Relaxed structures: Fm-3m Pt(110) on I4/mmm Pr2O2Te(103)

10 cells of Pt(110) on 3 of Pr2O2Te(103), with [3-3-2] along [3-1-1]; the film is strained by +1.0% and −1.4% in the plane and +0.5% along its normal. The learned potential PET-MAD placed the film on the substrate, for up to three pairs of terminations. DFT then relaxed up to 6 Å on each side of the interface, with the rest of the substrate held and the rest of the film rigid, and the same atoms of each slab alone.

The interface (O42Pr42Pt90Te21), relaxed in r2SCAN+rVV10:
195
Lattice="2.0392 8.9149 0 -12.2352 0 0 0 0 46.08" pbc="T T F"
O -10.194 4.009 7.03
O -6.116 4.009 7.03
O -2.038 4.009 7.03
Pr -10.198 1.741 7.723
Pr -6.12 1.741 7.723
Pr -2.042 1.741 7.723
Pr -8.162 4.88 7.741
Pr -4.083 4.88 7.741
Pr -0.005 4.88 7.741
Te -10.202 7.85 7.713
Te -6.124 7.85 7.713
Te -2.046 7.85 7.713
O -8.157 2.65 8.477
O -4.079 2.65 8.477
O -0.001 2.65 8.477
O -10.195 1.31 9.99
O -6.117 1.31 9.99
O -2.038 1.31 9.99
Pr -8.159 7.916 10.608
Pr -4.081 7.916 10.608
Pr -0.002 7.916 10.608
Te -10.196 5.05 10.678
Te -6.117 5.05 10.678
Te -2.039 5.05 10.678
Pr -8.158 2.165 10.833
Pr -4.079 2.165 10.833
Pr -0.001 2.165 10.833
O -10.196 8.82 11.463
O -6.118 8.82 11.463
O -2.039 8.82 11.463
O -8.157 7.437 12.963
O -4.078 7.437 12.963
O 0 7.437 12.963
Pr -8.157 5.178 13.636
Pr -4.078 5.178 13.636
Pr 0 5.178 13.636
Te -10.196 2.28 13.705
Te -6.118 2.28 13.705
Te -2.039 2.28 13.705
Pr -10.196 8.296 13.774
Pr -6.118 8.296 13.774
Pr -2.039 8.296 13.774
O -10.196 6.038 14.447
O -6.118 6.038 14.447
O -2.039 6.038 14.447
O -8.157 4.638 15.93
O -4.078 4.638 15.93
O 0 4.638 15.93
Pr -8.157 2.38 16.603
Pr -4.078 2.38 16.603
Pr 0 2.38 16.603
Pr -10.196 5.498 16.741
Pr -6.118 5.498 16.741
Pr -2.039 5.498 16.741
Te -8.157 8.396 16.672
Te -4.078 8.396 16.672
Te 0 8.396 16.672
O -10.196 3.239 17.413
O -6.118 3.239 17.413
O -2.039 3.239 17.413
O -8.157 1.84 18.896
O -4.078 1.84 18.896
O 0 1.84 18.896
Te -8.157 5.597 19.638
Te -4.078 5.597 19.638
Te 0 5.597 19.638
Pr -10.196 8.496 19.569
Pr -6.118 8.496 19.569
Pr -2.039 8.496 19.569
Pr -10.196 2.699 19.707
Pr -6.118 2.699 19.707
Pr -2.039 2.699 19.707
O -10.196 0.44 20.38
O -6.118 0.44 20.38
O -2.039 0.44 20.38
O -10.2 7.975 21.862
O -6.105 7.983 21.881
O -2.028 7.997 21.881
Te -0.02 2.818 22.586
Pr -10.208 5.7 22.568
Pr -6.092 5.716 22.573
Pr -2.003 5.731 22.581
Te -8.164 2.748 22.68
Te -4.093 2.804 22.665
Pr -8.162 8.819 22.666
Pr -4.069 8.86 22.673
Pr 0.014 8.852 22.683
O -8.158 6.574 23.322
O -4.047 6.628 23.357
O 0.012 6.618 23.389
O -10.2 5.096 24.809
O -6.097 5.226 24.821
O -1.975 5.235 24.859
Te -0.01 0.034 25.435
Pr -10.217 2.821 25.523
Te -4.092 0.256 25.645
Pr -6.14 2.993 25.587
Pr -2.125 3.001 25.573
Pr 0.113 6.034 25.748
Pr -8.137 6.074 25.664
Pr -3.988 6.203 25.692
Te -6.096 8.857 25.682
O 0.004 3.612 26.204
O -8.196 3.78 26.196
O -4.12 3.984 26.264
Pt -5.809 7.261 27.937
Pt -0.013 0.13 28.019
Pt -8.432 1.034 28.035
Pt -4.553 1.732 28.029
Pt -1.888 8.036 27.975
Pt -0.604 2.867 28.097
Pt -8.977 3.706 28.111
Pt -5.1 4.446 28.082
Pt -1.358 5.44 28.238
Pt -9.656 6.386 28.15
Pt -6.193 0.065 29.319
Pt -2.26 0.976 29.26
Pt -10.633 1.913 29.319
Pt -6.752 2.734 29.339
Pt -7.333 5.484 29.272
Pt -3.584 6.34 29.302
Pt 0.345 7.246 29.315
Pt -8 8.143 29.328
Pt -2.915 3.605 29.374
Pt 0.994 4.617 29.371
Pt -0.051 0.1 30.712
Pt -0.664 2.774 30.747
Pt -9.002 3.683 30.749
Pt -5.763 7.242 30.73
Pt -1.894 8.105 30.722
Pt -8.417 1.003 30.754
Pt -4.532 1.858 30.756
Pt -5.166 4.55 30.754
Pt -9.608 6.347 30.842
Pt -1.28 5.448 30.886
Pt -6.169 0.098 32.142
Pt -2.295 0.987 32.121
Pt -10.667 1.882 32.136
Pt -7.374 5.453 32.141
Pt -3.547 6.344 32.144
Pt -7.998 8.139 32.148
Pt -6.788 2.771 32.151
Pt -2.93 3.652 32.167
Pt 0.981 4.548 32.167
Pt 0.359 7.254 32.15
Pt -0.054 0.103 33.547
Pt -8.415 0.995 33.547
Pt -4.54 1.886 33.547
Pt -0.666 2.777 33.547
Pt -9.026 3.669 33.547
Pt -5.152 4.56 33.547
Pt -1.277 5.452 33.547
Pt -9.638 6.343 33.547
Pt -5.764 7.235 33.547
Pt -1.889 8.126 33.547
Pt -6.171 0.102 34.915
Pt -2.297 0.994 34.915
Pt -10.658 1.885 34.915
Pt -6.783 2.777 34.915
Pt -2.909 3.668 34.915
Pt 0.966 4.56 34.915
Pt -7.395 5.451 34.915
Pt -3.52 6.343 34.915
Pt 0.354 7.234 34.915
Pt -8.007 8.126 34.915
Pt -0.053 0.103 36.301
Pt -8.413 0.994 36.301
Pt -4.539 1.886 36.301
Pt -0.664 2.777 36.301
Pt -9.025 3.669 36.301
Pt -5.15 4.56 36.301
Pt -1.276 5.452 36.301
Pt -9.637 6.343 36.301
Pt -5.762 7.235 36.301
Pt -1.888 8.126 36.301
Pt -6.166 0.102 37.805
Pt -2.291 0.993 37.805
Pt -10.652 1.884 37.805
Pt -6.777 2.776 37.805
Pt -2.903 3.667 37.805
Pt 0.971 4.559 37.805
Pt -7.389 5.45 37.805
Pt -3.515 6.342 37.805
Pt 0.36 7.233 37.805
Pt -8.001 8.125 37.805
Pt -0.046 0.101 38.981
Pt -8.407 0.992 38.981
Pt -4.532 1.884 38.981
Pt -0.658 2.775 38.981
Pt -9.019 3.667 38.981
Pt -5.144 4.558 38.981
Pt -1.27 5.45 38.981
Pt -9.631 6.341 38.981
Pt -5.756 7.233 38.981
Pt -1.882 8.124 38.981

The strained slab of Fm-3m Pt(110) alone (Pt90), relaxed in r2SCAN+rVV10:
90
Lattice="2.0392 8.9149 0 -12.2352 0 0 0 0 24" pbc="T T F"
Pt -0.013 0.136 6.596
Pt -8.374 1.027 6.596
Pt -4.5 1.919 6.596
Pt -0.624 2.81 6.596
Pt -8.986 3.702 6.596
Pt -5.111 4.593 6.596
Pt -1.236 5.485 6.596
Pt -9.598 6.376 6.596
Pt -5.723 7.267 6.596
Pt -1.849 8.159 6.596
Pt -2.257 1.027 7.75
Pt -6.132 0.135 7.75
Pt -10.617 1.918 7.751
Pt -6.743 2.81 7.75
Pt -2.869 3.701 7.75
Pt 1.006 4.593 7.751
Pt -7.355 5.484 7.75
Pt -3.48 6.376 7.75
Pt 0.394 7.267 7.75
Pt -7.966 8.159 7.75
Pt -0.016 0.134 9.267
Pt -8.377 1.026 9.267
Pt -4.502 1.917 9.267
Pt -0.628 2.809 9.267
Pt -8.989 3.7 9.267
Pt -5.114 4.592 9.267
Pt -1.24 5.483 9.267
Pt -9.6 6.375 9.267
Pt -5.726 7.266 9.267
Pt -1.851 8.158 9.267
Pt -6.135 0.134 10.609
Pt -2.26 1.026 10.609
Pt -10.621 1.917 10.609
Pt -6.747 2.809 10.609
Pt -2.872 3.7 10.609
Pt 1.002 4.592 10.609
Pt -7.358 5.483 10.609
Pt -3.484 6.375 10.609
Pt 0.391 7.266 10.609
Pt -7.97 8.158 10.609
Pt -0.018 0.135 12.008
Pt -8.379 1.026 12.008
Pt -4.504 1.918 12.008
Pt -0.63 2.809 12.008
Pt -8.991 3.7 12.008
Pt -5.116 4.592 12.008
Pt -1.242 5.484 12.008
Pt -9.602 6.375 12.008
Pt -5.728 7.266 12.008
Pt -1.853 8.158 12.008
Pt -6.136 0.134 13.376
Pt -2.261 1.026 13.376
Pt -10.622 1.917 13.376
Pt -6.747 2.809 13.376
Pt -2.873 3.7 13.376
Pt 1.002 4.591 13.376
Pt -7.359 5.483 13.376
Pt -3.485 6.375 13.376
Pt 0.39 7.266 13.376
Pt -7.971 8.158 13.376
Pt -0.017 0.135 14.761
Pt -8.377 1.026 14.761
Pt -4.503 1.917 14.761
Pt -0.628 2.809 14.761
Pt -8.989 3.7 14.761
Pt -5.115 4.592 14.761
Pt -1.24 5.483 14.761
Pt -9.601 6.375 14.761
Pt -5.726 7.266 14.761
Pt -1.852 8.158 14.761
Pt -6.13 0.133 16.266
Pt -2.255 1.025 16.266
Pt -10.616 1.916 16.266
Pt -6.742 2.808 16.266
Pt -2.867 3.699 16.266
Pt 1.007 4.59 16.266
Pt -7.353 5.482 16.266
Pt -3.479 6.373 16.266
Pt 0.396 7.265 16.266
Pt -7.965 8.156 16.266
Pt -0.011 0.133 17.442
Pt -8.371 1.024 17.442
Pt -4.497 1.915 17.442
Pt -0.622 2.807 17.442
Pt -8.983 3.698 17.442
Pt -5.108 4.59 17.442
Pt -1.234 5.481 17.442
Pt -9.595 6.373 17.442
Pt -5.72 7.264 17.442
Pt -1.846 8.156 17.442
